Relaxed surfaces of Sc6Ni18Ge11 (Immm)

Miller indices refer to the conventional cell with roughly a = 8.2 Å, b = 12.5 Å, c = 18.4 Å. A slab's termination, or an adsorbate's site, needn't be the most stable one. Unless it was free, the lattice is the bulk crystal's, which may come from another functional.

A (011) slab (22 Ge, 36 Ni and 12 Sc atoms), relaxed in r2SCAN with the first 29 atoms held:
70
Lattice="8.1404 0 0 4.0702 11.016 0 0 0 24.7613" pbc="T T F"
Ge 6.702 6.556 10.525
Ge 9.578 6.556 10.525
Ge 8.14 2.764 10.617
Ge 5.978 10.345 10.589
Ge 10.303 10.345 10.589
Ni 1.795 4.253 11.172
Ni 6.346 4.253 11.172
Ni 8.14 0.531 11.41
Ni 8.14 10.506 11.728
Ni 6.8 8.402 11.785
Ni 9.48 8.402 11.785
Sc 4.07 8.678 11.974
Sc 2.4 1.783 12.053
Sc 5.741 1.783 12.053
Ge 4.07 4.223 12.167
Ni 2.71 6.206 12.594
Ni 5.43 6.206 12.594
Sc 8.14 6.026 12.922
Ni 8.14 2.838 12.985
Ni 5.979 10.389 13.142
Ni 10.302 10.389 13.142
Ge 1.907 4.041 13.805
Ge 6.233 4.041 13.805
Ni 8.14 9.115 13.766
Ge 4.07 0.51 13.918
Ge 8.14 0.51 13.918
Ge 5.978 7.996 14.031
Ge 10.303 7.996 14.031
Ni 4.07 2.921 14.07
Sc 4.07 2.071 7.606
Ni 4.07 4.823 7.799
Ge 4.07 7.414 7.757
Ni 8.14 2.723 8.274
Ge 2.014 3.906 8.422
Ge 6.126 3.906 8.422
Ni 6.052 6.234 8.354
Ni 10.229 6.234 8.354
Ni 6.864 10.668 8.399
Ni 9.417 10.668 8.399
Sc 4.07 10.895 8.637
Sc 8.14 8.617 9.209
Ni 1.903 1.762 9.415
Ni 6.237 1.762 9.415
Ni 8.14 5.025 9.432
Ni 5.438 8.431 9.386
Ni 10.843 8.431 9.386
Ge 4.07 0.883 9.934
Ni 4.07 3.23 9.992
Sc 4.07 5.891 10.081
Ni 1.894 1.669 14.669
Ni 6.247 1.669 14.669
Ni 4.07 9.283 14.749
Sc 4.07 5.938 14.796
Ni 6.767 5.888 15.22
Ni 9.514 5.888 15.22
Sc 8.14 3.55 15.89
Ge 8.14 7.747 15.941
Sc 6.466 10.216 15.866
Sc 9.815 10.216 15.866
Ni 4.07 1.468 16.127
Ni 2.745 3.716 16.061
Ni 5.396 3.716 16.061
Ni 8.14 0.662 16.333
Ni 5.438 7.73 16.371
Ni 10.843 7.73 16.371
Ge 1.978 1.759 17.071
Ge 6.162 1.759 17.071
Ge 4.07 9.436 17.18
Ge 2.671 5.603 17.313
Ge 5.469 5.603 17.313

A (011) slab (22 Ge, 36 Ni and 12 Sc atoms), relaxed in r2SCAN with the first 29 atoms held:
70
Lattice="8.1404 0 0 4.0702 11.016 0 0 0 25.1594" pbc="T T F"
Ge 6.702 6.556 10.923
Ge 9.578 6.556 10.923
Ge 8.14 2.764 11.015
Ge 5.978 10.345 10.987
Ge 10.303 10.345 10.987
Ni 1.795 4.253 11.57
Ni 6.346 4.253 11.57
Ni 8.14 0.531 11.808
Ni 8.14 10.506 12.126
Ni 6.8 8.402 12.183
Ni 9.48 8.402 12.183
Sc 4.07 8.678 12.372
Sc 2.4 1.783 12.451
Sc 5.741 1.783 12.451
Ge 4.07 4.223 12.565
Ni 2.71 6.206 12.992
Ni 5.43 6.206 12.992
Sc 8.14 6.026 13.32
Ni 8.14 2.838 13.383
Ni 5.979 10.389 13.54
Ni 10.302 10.389 13.54
Ge 1.907 4.041 14.203
Ge 6.233 4.041 14.203
Ni 8.14 9.115 14.164
Ge 4.07 0.51 14.316
Ge 8.14 0.51 14.316
Ge 5.978 7.996 14.429
Ge 10.303 7.996 14.429
Ni 4.07 2.921 14.468
Ge 1.612 1.428 7.446
Sc 4.262 2.061 7.903
Ge 4.061 7.417 8.149
Ni 4.096 4.847 8.196
Ni 8.114 2.692 8.578
Ge 2.045 3.893 8.719
Ni 6.069 6.275 8.748
Ni 6.82 10.777 8.724
Ni 10.228 6.217 8.751
Ni 9.386 10.629 8.836
Ge 6.132 3.948 8.888
Sc 4.035 10.808 8.992
Sc 8.101 8.601 9.598
Ni 8.154 4.979 9.829
Ni 5.411 8.424 9.816
Ni 10.811 8.424 9.774
Ni 6.257 1.757 9.853
Ni 1.875 1.854 9.927
Ge 4.044 0.901 10.304
Ni 4.091 3.243 10.373
Sc 4.069 5.896 10.471
Ni 1.889 1.67 15.06
Ni 6.265 1.673 15.069
Ni 4.059 9.278 15.152
Sc 4.126 5.951 15.251
Ni 6.826 5.919 15.554
Ni 9.538 5.904 15.601
Sc 8.126 3.562 16.272
Sc 6.453 10.213 16.268
Sc 9.837 10.264 16.274
Ni 2.725 3.7 16.442
Ni 5.339 3.77 16.401
Ge 8.16 7.752 16.399
Ni 4.085 1.5 16.52
Ni 8.141 0.65 16.729
Ni 5.579 7.776 16.73
Ni 10.821 7.721 16.805
Ge 1.98 1.756 17.461
Ge 6.174 1.861 17.471
Ge 2.688 5.573 17.642
Ge 4.086 9.401 17.571
